Relaxed structures from a DFT study of octafluorocyclobutane adsorbed on bare CoSi2(111), ending in a Si-Co-Si trilayer

They can include metastable forms and reference structures, such as a clean host or a free molecule. Learned potentials proposed many of the starting structures, and made any amorphous part.

A slab (C4Co27F8Si54), relaxed in r2SCAN+rVV10 with the first 27 atoms held:
93
Lattice="11.2586 0 0 -5.6293 9.7502 0 0 0 29" pbc="T T F"
Si 0 0 5
Si 3.753 0 5
Si 7.506 0 5
Si -1.876 3.25 5
Si 1.876 3.25 5
Si 5.629 3.25 5
Si -3.753 6.5 5
Si 0 6.5 5
Si 3.753 6.5 5
Co 0 2.167 5.766
Co 3.753 2.167 5.766
Co 7.506 2.167 5.766
Co -1.876 5.417 5.766
Co 1.876 5.417 5.766
Co 5.629 5.417 5.766
Co -3.753 8.667 5.766
Co 0 8.667 5.766
Co 3.753 8.667 5.766
Si 1.876 1.083 6.532
Si 5.629 1.083 6.532
Si 9.382 1.083 6.532
Si 0 4.333 6.532
Si 3.753 4.333 6.532
Si 7.506 4.333 6.532
Si -1.876 7.583 6.532
Si 1.876 7.583 6.532
Si 5.629 7.583 6.532
Si 0.008 2.164 8.041
Si 3.757 2.164 8.04
Si 7.51 2.165 8.042
Si -1.871 5.413 8.041
Si 1.882 5.41 8.041
Si 5.635 5.412 8.041
Si -3.747 8.664 8.041
Si 0.003 8.663 8.042
Si 3.759 8.663 8.043
Co 1.883 1.08 8.844
Co 5.632 1.081 8.843
Co 9.389 1.082 8.842
Co 0.006 4.329 8.845
Co 3.758 4.328 8.844
Co 7.511 4.331 8.845
Co -1.872 7.58 8.845
Co 1.881 7.578 8.842
Co 5.636 7.579 8.844
Si -1.871 3.248 9.637
Si 1.882 3.247 9.639
Si 5.634 3.248 9.638
Si -3.748 6.496 9.639
Si 0.004 6.496 9.636
Si 3.758 6.496 9.631
Si -5.623 9.747 9.632
Si -1.872 9.746 9.638
Si 1.881 9.747 9.622
Si 1.889 1.077 11.139
Si 5.637 1.078 11.138
Si 9.395 1.08 11.138
Si 0.011 4.326 11.14
Si 3.763 4.324 11.139
Si 7.516 4.328 11.14
Si -1.868 7.576 11.14
Si 1.885 7.573 11.138
Si 5.643 7.575 11.139
Co -1.867 3.244 11.933
Co 1.886 3.244 11.936
Co 5.638 3.244 11.935
Co -3.744 6.494 11.937
Co 0.009 6.494 11.932
Co 3.762 6.492 11.925
Co -5.619 9.745 11.926
Co -1.868 9.744 11.934
Co 1.885 9.744 11.912
Si 0.006 2.162 12.591
Si 3.759 2.162 12.595
Si 7.511 2.161 12.581
Si -1.87 5.412 12.593
Si 1.883 5.412 12.589
Si 5.634 5.413 12.592
Si -3.748 8.663 12.592
Si 0.006 8.663 12.579
Si 3.759 8.662 12.564
F 1.863 7.75 15.436
F 9.159 0.92 15.472
F 6.532 0.48 15.758
F 4.449 8.203 15.948
C 7.302 0.028 16.748
C 8.818 0.439 16.676
C 2.09 8.266 16.653
C 3.593 8.68 16.852
F 9.237 1.263 17.634
F 1.583 7.468 17.59
F 6.755 0.326 17.933
F 4.031 8.415 18.089

A slab (C4Co27F8Si54), relaxed in r2SCAN+rVV10 with the first 27 atoms held:
93
Lattice="11.2586 0 0 -5.6293 9.7502 0 0 0 29" pbc="T T F"
Si 0 0 5
Si 3.753 0 5
Si 7.506 0 5
Si -1.876 3.25 5
Si 1.876 3.25 5
Si 5.629 3.25 5
Si -3.753 6.5 5
Si 0 6.5 5
Si 3.753 6.5 5
Co 0 2.167 5.766
Co 3.753 2.167 5.766
Co 7.506 2.167 5.766
Co -1.876 5.417 5.766
Co 1.876 5.417 5.766
Co 5.629 5.417 5.766
Co -3.753 8.667 5.766
Co 0 8.667 5.766
Co 3.753 8.667 5.766
Si 1.876 1.083 6.532
Si 5.629 1.083 6.532
Si 9.382 1.083 6.532
Si 0 4.333 6.532
Si 3.753 4.333 6.532
Si 7.506 4.333 6.532
Si -1.876 7.583 6.532
Si 1.876 7.583 6.532
Si 5.629 7.583 6.532
Si 0.007 2.164 8.04
Si 3.756 2.165 8.041
Si 7.512 2.165 8.042
Si -1.871 5.412 8.041
Si 1.881 5.41 8.041
Si 5.635 5.413 8.041
Si -3.748 8.664 8.041
Si 0.004 8.663 8.043
Si 3.76 8.664 8.042
Co 1.88 1.081 8.844
Co 5.633 1.082 8.842
Co 9.39 1.082 8.843
Co 0.005 4.329 8.844
Co 3.758 4.33 8.845
Co 7.511 4.331 8.845
Co -1.873 7.579 8.844
Co 1.883 7.578 8.842
Co 5.635 7.58 8.845
Si -1.871 3.248 9.638
Si 1.881 3.247 9.639
Si 5.634 3.249 9.636
Si -3.748 6.497 9.64
Si 0.004 6.496 9.632
Si 3.759 6.496 9.636
Si -5.624 9.747 9.638
Si -1.873 9.747 9.631
Si 1.882 9.748 9.622
Si 1.885 1.078 11.139
Si 5.638 1.08 11.138
Si 9.396 1.079 11.139
Si 0.011 4.325 11.139
Si 3.763 4.327 11.14
Si 7.517 4.329 11.14
Si -1.869 7.575 11.139
Si 1.889 7.574 11.138
Si 5.642 7.577 11.14
Co -1.867 3.245 11.935
Co 1.885 3.244 11.936
Co 5.638 3.245 11.932
Co -3.744 6.495 11.937
Co 0.009 6.493 11.926
Co 3.762 6.494 11.932
Co -5.619 9.745 11.935
Co -1.869 9.745 11.925
Co 1.886 9.745 11.912
Si 0.006 2.163 12.596
Si 3.759 2.162 12.59
Si 7.513 2.162 12.579
Si -1.869 5.414 12.593
Si 1.882 5.413 12.59
Si 5.635 5.413 12.593
Si -3.745 8.663 12.592
Si 0.006 8.663 12.564
Si 3.759 8.664 12.579
F 5.833 0.984 15.45
F 1.878 7.817 15.453
F 8.458 0.552 15.761
F -0.714 8.269 15.937
C 7.68 0.107 16.748
C 6.165 0.514 16.66
C 1.638 8.343 16.662
C 0.132 8.756 16.845
F 5.736 1.345 17.608
F 2.138 7.555 17.612
F 8.217 0.416 17.935
F -0.316 8.5 18.079

A slab (C4Co27F8Si54), relaxed in r2SCAN+rVV10 with the first 27 atoms held:
93
Lattice="11.2586 0 0 -5.6293 9.7502 0 0 0 29" pbc="T T F"
Si 0 0 5
Si 3.753 0 5
Si 7.506 0 5
Si -1.876 3.25 5
Si 1.876 3.25 5
Si 5.629 3.25 5
Si -3.753 6.5 5
Si 0 6.5 5
Si 3.753 6.5 5
Co 0 2.167 5.766
Co 3.753 2.167 5.766
Co 7.506 2.167 5.766
Co -1.876 5.417 5.766
Co 1.876 5.417 5.766
Co 5.629 5.417 5.766
Co -3.753 8.667 5.766
Co 0 8.667 5.766
Co 3.753 8.667 5.766
Si 1.876 1.083 6.532
Si 5.629 1.083 6.532
Si 9.382 1.083 6.532
Si 0 4.333 6.532
Si 3.753 4.333 6.532
Si 7.506 4.333 6.532
Si -1.876 7.583 6.532
Si 1.876 7.583 6.532
Si 5.629 7.583 6.532
Si 0.005 2.163 8.04
Si 3.756 2.164 8.041
Si 7.512 2.164 8.042
Si -1.871 5.412 8.041
Si 1.882 5.411 8.042
Si 5.634 5.413 8.041
Si -3.749 8.664 8.041
Si 0.005 8.663 8.043
Si 3.76 8.664 8.042
Co 1.88 1.081 8.844
Co 5.633 1.082 8.843
Co 9.388 1.081 8.844
Co 0.005 4.328 8.844
Co 3.757 4.33 8.845
Co 7.511 4.331 8.845
Co -1.873 7.58 8.843
Co 1.883 7.579 8.842
Co 5.635 7.58 8.845
Si -1.872 3.247 9.637
Si 1.881 3.247 9.638
Si 5.634 3.248 9.636
Si -3.749 6.497 9.638
Si 0.004 6.496 9.63
Si 3.758 6.496 9.636
Si -5.625 9.747 9.638
Si -1.873 9.748 9.632
Si 1.881 9.748 9.629
Si 1.884 1.078 11.139
Si 5.638 1.079 11.138
Si 9.393 1.077 11.139
Si 0.01 4.324 11.139
Si 3.763 4.327 11.14
Si 7.516 4.328 11.14
Si -1.869 7.576 11.138
Si 1.888 7.575 11.138
Si 5.64 7.577 11.14
Co -1.868 3.244 11.933
Co 1.885 3.244 11.935
Co 5.638 3.245 11.932
Co -3.745 6.494 11.935
Co 0.008 6.493 11.922
Co 3.762 6.495 11.932
Co -5.621 9.745 11.935
Co -1.87 9.745 11.925
Co 1.885 9.744 11.921
Si 0.005 2.163 12.594
Si 3.759 2.162 12.591
Si 7.511 2.162 12.582
Si -1.87 5.413 12.59
Si 1.881 5.413 12.588
Si 5.634 5.412 12.591
Si -3.747 8.663 12.591
Si 0.004 8.663 12.566
Si 3.757 8.664 12.587
F 2.003 7.696 15.543
F 5.921 0.858 15.578
F 8.083 0.583 15.835
F -0.139 7.977 15.928
C 6.867 0.189 16.237
C 1.1 8.374 16.251
C 6.741 0.194 17.803
C 1.319 8.388 17.806
F 2.574 8.053 18.134
F 5.508 0.533 18.201
F 7.651 0.908 18.46
F 0.45 7.682 18.525

A slab (C4Co27F8Si54), relaxed in r2SCAN+rVV10 with the first 27 atoms held:
93
Lattice="11.2586 0 0 -5.6293 9.7502 0 0 0 29" pbc="T T F"
Si 0 0 5
Si 3.753 0 5
Si 7.506 0 5
Si -1.876 3.25 5
Si 1.876 3.25 5
Si 5.629 3.25 5
Si -3.753 6.5 5
Si 0 6.5 5
Si 3.753 6.5 5
Co 0 2.167 5.766
Co 3.753 2.167 5.766
Co 7.506 2.167 5.766
Co -1.876 5.417 5.766
Co 1.876 5.417 5.766
Co 5.629 5.417 5.766
Co -3.753 8.667 5.766
Co 0 8.667 5.766
Co 3.753 8.667 5.766
Si 1.876 1.083 6.532
Si 5.629 1.083 6.532
Si 9.382 1.083 6.532
Si 0 4.333 6.532
Si 3.753 4.333 6.532
Si 7.506 4.333 6.532
Si -1.876 7.583 6.532
Si 1.876 7.583 6.532
Si 5.629 7.583 6.532
Si 0.008 2.164 8.041
Si 3.755 2.163 8.041
Si 7.511 2.163 8.044
Si -1.869 5.415 8.041
Si 1.881 5.412 8.04
Si 5.633 5.414 8.041
Si -3.748 8.663 8.041
Si 0.004 8.661 8.041
Si 3.759 8.661 8.041
Co 1.881 1.079 8.846
Co 5.632 1.079 8.843
Co 9.389 1.079 8.843
Co 0.007 4.33 8.844
Co 3.756 4.33 8.844
Co 7.511 4.332 8.843
Co -1.872 7.58 8.845
Co 1.881 7.577 8.843
Co 5.635 7.58 8.845
Si -1.871 3.247 9.629
Si 1.881 3.246 9.639
Si 5.633 3.247 9.627
Si -3.748 6.498 9.638
Si 0.004 6.496 9.638
Si 3.758 6.497 9.637
Si -5.623 9.746 9.639
Si -1.873 9.746 9.639
Si 1.881 9.746 9.625
Si 1.887 1.076 11.141
Si 5.636 1.074 11.138
Si 9.396 1.075 11.139
Si 0.013 4.327 11.139
Si 3.761 4.327 11.138
Si 7.517 4.33 11.137
Si -1.866 7.577 11.14
Si 1.887 7.573 11.138
Si 5.64 7.577 11.14
Co -1.866 3.245 11.921
Co 1.885 3.244 11.936
Co 5.637 3.245 11.919
Co -3.744 6.494 11.936
Co 0.009 6.493 11.934
Co 3.761 6.493 11.933
Co -5.62 9.744 11.936
Co -1.868 9.744 11.936
Co 1.885 9.741 11.916
Si 0.005 2.162 12.591
Si 3.76 2.163 12.59
Si 7.512 2.162 12.558
Si -1.871 5.413 12.588
Si 1.882 5.412 12.594
Si 5.635 5.413 12.585
Si -3.747 8.662 12.594
Si 0.007 8.662 12.587
Si 3.758 8.662 12.586
F 6.139 1.034 15.596
F 8.801 0.962 15.6
F 6.244 3.687 15.707
F 8.898 3.612 15.756
C 6.696 1.509 16.715
C 8.269 1.457 16.722
C 8.32 3.028 16.81
C 6.747 3.081 16.787
F 8.785 0.839 17.786
F 6.135 0.94 17.784
F 8.858 3.487 17.942
F 6.205 3.59 17.895

A slab (C4Co27F8Si54), relaxed in rev-vdW-DF2 with the first 27 atoms held:
93
Lattice="11.3464 0 0 -5.6732 9.8263 0 0 0 29.2262" pbc="T T F"
Si 0 0 5.039
Si 3.782 0 5.039
Si 7.564 0 5.039
Si -1.891 3.275 5.039
Si 1.891 3.275 5.039
Si 5.673 3.275 5.039
Si -3.782 6.551 5.039
Si 0 6.551 5.039
Si 3.782 6.551 5.039
Co 0 2.184 5.811
Co 3.782 2.184 5.811
Co 7.565 2.184 5.811
Co -1.891 5.459 5.811
Co 1.891 5.459 5.811
Co 5.673 5.459 5.811
Co -3.782 8.735 5.811
Co 0 8.735 5.811
Co 3.782 8.735 5.811
Si 1.891 1.091 6.583
Si 5.673 1.091 6.583
Si 9.455 1.091 6.583
Si 0 4.367 6.583
Si 3.782 4.367 6.583
Si 7.564 4.367 6.583
Si -1.891 7.642 6.583
Si 1.891 7.642 6.583
Si 5.673 7.642 6.583
Si 0.004 2.181 8.101
Si 3.784 2.182 8.102
Si 7.569 2.182 8.103
Si -1.887 5.455 8.102
Si 1.895 5.454 8.102
Si 5.677 5.456 8.102
Si -3.78 8.732 8.102
Si 0.003 8.731 8.104
Si 3.788 8.732 8.103
Co 1.893 1.09 8.916
Co 5.676 1.091 8.914
Co 9.461 1.09 8.916
Co 0.004 4.363 8.916
Co 3.786 4.364 8.918
Co 7.568 4.365 8.918
Co -1.889 7.639 8.916
Co 1.896 7.638 8.915
Co 5.677 7.64 8.918
Si -1.887 3.273 9.728
Si 1.895 3.273 9.728
Si 5.677 3.274 9.727
Si -3.779 6.548 9.729
Si 0.003 6.547 9.722
Si 3.787 6.547 9.727
Si -5.669 9.823 9.728
Si -1.888 9.823 9.721
Si 1.895 9.824 9.716
Si 1.897 1.087 11.232
Si 5.68 1.089 11.23
Si 9.466 1.087 11.232
Si 0.008 4.359 11.232
Si 3.79 4.362 11.233
Si 7.573 4.362 11.234
Si -1.886 7.635 11.231
Si 1.901 7.634 11.231
Si 5.682 7.637 11.234
Co -1.884 3.271 12.042
Co 1.898 3.27 12.042
Co 5.68 3.271 12.04
Co -3.776 6.546 12.043
Co 0.007 6.544 12.032
Co 3.789 6.546 12.041
Co -5.666 9.822 12.042
Co -1.886 9.822 12.031
Co 1.898 9.822 12.024
Si 0.003 2.18 12.733
Si 3.786 2.18 12.728
Si 7.568 2.179 12.723
Si -1.887 5.457 12.731
Si 1.894 5.456 12.729
Si 5.677 5.456 12.732
Si -3.777 8.732 12.731
Si 0.003 8.731 12.704
Si 3.785 8.732 12.724
F 5.756 0.962 15.658
F 1.772 7.827 15.678
F 8.388 0.503 16.003
F -0.847 8.299 16.094
C 6.068 0.469 16.876
C 1.5 8.359 16.889
C 7.591 0.055 16.987
C -0.018 8.777 17.037
F 5.622 1.295 17.835
F 1.978 7.565 17.858
F 8.118 0.364 18.189
F -0.506 8.507 18.264

A slab (C4Co27F8Si54), relaxed in vdW-DF2 with the first 27 atoms held:
93
Lattice="11.6053 0 0 -5.8027 10.0505 0 0 0 29.8932" pbc="T T F"
Si 0 0 5.154
Si 3.869 0 5.154
Si 7.737 0 5.154
Si -1.934 3.35 5.154
Si 1.934 3.35 5.154
Si 5.802 3.35 5.154
Si -3.869 6.7 5.154
Si 0 6.7 5.154
Si 3.869 6.7 5.154
Co 0 2.234 5.944
Co 3.869 2.234 5.944
Co 7.737 2.234 5.944
Co -1.934 5.584 5.944
Co 1.934 5.584 5.944
Co 5.802 5.584 5.944
Co -3.869 8.934 5.944
Co 0 8.934 5.944
Co 3.869 8.934 5.944
Si 1.934 1.116 6.733
Si 5.802 1.116 6.733
Si 9.671 1.116 6.733
Si 0 4.466 6.733
Si 3.869 4.466 6.733
Si 7.737 4.466 6.733
Si -1.934 7.817 6.733
Si 1.934 7.817 6.733
Si 5.802 7.817 6.733
Si 0.007 2.231 8.279
Si 3.871 2.231 8.28
Si 7.743 2.231 8.282
Si -1.928 5.579 8.281
Si 1.939 5.577 8.281
Si 5.808 5.58 8.281
Si -3.864 8.931 8.281
Si 0.005 8.93 8.283
Si 3.875 8.931 8.282
Co 1.938 1.114 9.125
Co 5.806 1.116 9.122
Co 9.679 1.115 9.124
Co 0.005 4.462 9.125
Co 3.873 4.463 9.127
Co 7.742 4.464 9.127
Co -1.931 7.813 9.124
Co 1.94 7.811 9.123
Co 5.808 7.814 9.127
Si -1.929 3.347 9.97
Si 1.939 3.347 9.972
Si 5.808 3.348 9.969
Si -3.864 6.697 9.972
Si 0.005 6.696 9.963
Si 3.874 6.696 9.969
Si -5.797 10.047 9.97
Si -1.93 10.047 9.963
Si 1.94 10.048 9.955
Si 1.944 1.111 11.5
Si 5.813 1.113 11.499
Si 9.686 1.111 11.5
Si 0.012 4.457 11.501
Si 3.879 4.459 11.502
Si 7.749 4.46 11.503
Si -1.925 7.808 11.5
Si 1.947 7.807 11.499
Si 5.815 7.81 11.502
Co -1.923 3.345 12.328
Co 1.944 3.344 12.329
Co 5.812 3.344 12.326
Co -3.859 6.694 12.329
Co 0.01 6.691 12.317
Co 3.879 6.693 12.326
Co -5.791 10.045 12.328
Co -1.927 10.045 12.317
Co 1.945 10.045 12.305
Si 7.742 2.229 13.048
Si 0.004 8.93 13.027
Si 3.874 8.931 13.047
Si 0.004 2.229 13.059
Si 3.875 2.229 13.057
Si -1.929 5.582 13.057
Si 1.939 5.581 13.057
Si 5.808 5.58 13.058
Si -3.861 8.93 13.057
F 5.98 0.978 16.032
F 1.947 7.986 16.023
F 8.646 0.492 16.245
F -0.69 8.487 16.443
C 6.353 0.454 17.239
C 1.68 8.564 17.233
C 7.891 0.05 17.288
C 0.151 8.973 17.397
F 5.935 1.27 18.241
F 2.185 7.792 18.23
F 8.487 0.393 18.467
F -0.341 8.683 18.637
